Relaxed crystal structures

Ba2LuBiO6 (I4/m), relaxed in r2SCAN:
{"group": "I4/m", "cell": {"a": 6.013, "c": 8.57}, "sites": [["Ba", "4d", 0, 0.5, 0.25], ["Lu", "2a", 0, 0, 0], ["Bi", "2b", 0, 0, 0.5], ["O", "4e", 0, 0, 0.2547], ["O", "8h", 0.2241, 0.2859, 0]]}
